Relaxed structures from a DFT study of the aqueous cleavage of the Si-Cl bond of SiCl3-Cl by HF2⁻; 3 further explicit waters

They can include metastable forms and fragments. Learned potentials proposed many of the starting structures.

The reactants' complex (4 Cl, 2 F, 7 H, 3 O and 1 Si atoms, charge -1, singlet), relaxed in B3LYP-D4 in a continuum of water:
17
pbc="F F F"
Cl -1.74 -2.983 -0.818
Si -0.649 -2.765 0.89
Cl 0.956 -1.573 0.536
Cl -0.011 -4.603 1.509
Cl -1.816 -1.943 2.345
F 2.247 1.679 0.713
F 2.323 0.921 -1.439
O -0.181 1.619 1.8
O -1.844 0.826 -0.328
O -0.057 0.253 -2.427
H -1.224 0.622 -1.062
H 0.729 1.657 1.414
H -0.374 2.529 2.069
H -1.268 1.11 0.415
H -0.213 0.852 -3.172
H 0.835 0.504 -2.082
H 2.287 1.293 -0.363

The products' complex (4 Cl, 2 F, 7 H, 3 O and 1 Si atoms, charge -1, singlet), relaxed in B3LYP-D4 in a continuum of water:
17
pbc="F F F"
Cl -2.549 -0.102 2.058
Si -0.584 0.36 2.703
Cl 0.153 -0.419 4.528
Cl 0.669 1.534 1.465
Cl 0.792 1.603 -3.348
F -0.02 -1.043 1.912
F -1.137 1.725 3.483
O 2.136 -0.648 -1.725
O -0.024 -1.488 -0.706
O -1.498 0.273 -1.765
H -0.824 0.788 -2.286
H 2.731 -0.258 -1.064
H 1.796 0.121 -2.259
H 0.907 -1.189 -1.07
H -0.013 -1.367 0.276
H -1.845 0.896 -1.106
H -0.692 -0.786 -1.096

An intermediate (4 Cl, 2 F, 7 H, 3 O and 1 Si atoms, charge -1, singlet), relaxed in B3LYP-D4 in a continuum of water:
17
pbc="F F F"
Cl 1.678 2.343 2.943
Si 0.543 1.494 1.387
Cl -1.366 1.958 2.438
Cl 0.033 2.75 -0.225
Cl 2.53 0.964 0.293
F -1.467 -0.493 -2.25
F 1.218 -2.286 0.039
O 0.117 -0.105 1.379
O -2.159 -0.838 0.036
O 1.194 -0.948 -1.986
H 1.206 -1.781 -0.842
H 0.733 -0.757 0.984
H -1.786 -0.619 -1.285
H -2.914 -0.279 0.282
H -1.409 -0.554 0.615
H 0.252 -0.723 -2.164
H 1.597 -0.127 -1.643

An intermediate (4 Cl, 2 F, 7 H, 3 O and 1 Si atoms, charge -1, singlet), relaxed in B3LYP-D4 in a continuum of water:
17
pbc="F F F"
Cl 3.103 -0.016 0.63
Si 1.987 1.779 0.517
Cl 2.54 2.292 2.618
Cl 2.896 3.554 -0.189
Cl -0.066 1.773 1.022
F 1.574 1.389 -1.082
F -2.293 -0.11 -1.816
O -2.728 -1.186 0.709
O -0.153 -2.162 0.537
O 0.011 -0.785 -1.769
H 0.578 -0.005 -1.602
H -2.862 -0.487 1.367
H -2.704 -0.722 -0.153
H 0.413 -1.78 1.226
H -1.064 -1.834 0.738
H -1.291 -0.377 -1.824
H 0.06 -1.323 -0.929

An intermediate (4 Cl, 2 F, 7 H, 3 O and 1 Si atoms, charge -1, singlet), relaxed in B3LYP-D4 in a continuum of water:
17
pbc="F F F"
Cl 0.17 -1.705 2.987
Si -1.22 -0.442 2.03
Cl -2.912 -1.444 3.073
Cl -1.987 -1.008 0.145
Cl -1.766 1.42 2.848
F -0.31 1.767 -2.437
F -0.206 2.334 -0.203
O 1.763 -1.027 -0.156
O 0.174 0.385 1.232
O 0.907 -0.64 -2.682
H 0.424 0.216 -2.649
H 1.487 -0.901 -1.105
H 2.68 -0.715 -0.103
H -0.015 1.227 0.649
H 0.843 -0.202 0.698
H 0.236 -1.3 -2.913
H -0.269 2.034 -1.414

An intermediate (4 Cl, 2 F, 7 H, 3 O and 1 Si atoms, charge -1, singlet), relaxed in B3LYP-D4 in a continuum of water:
17
pbc="F F F"
Cl -0.364 0.959 3.096
Si -1.114 -0.372 1.455
Cl -3.219 0.219 1.863
Cl -1.215 -2.121 2.797
Cl -1.839 -1.646 -0.32
F 0.446 -0.709 0.99
F 1.856 0.323 -2.391
O 1.16 2.076 -0.441
O -1.048 1.065 0.281
O 0.865 -1.837 -1.934
H 0.055 -1.759 -1.375
H 1.491 1.476 -1.148
H -0.129 1.479 0.032
H -1.693 1.774 0.438
H 1.829 2.042 0.261
H 1.479 -2.386 -1.42
H 1.439 -0.584 -2.185
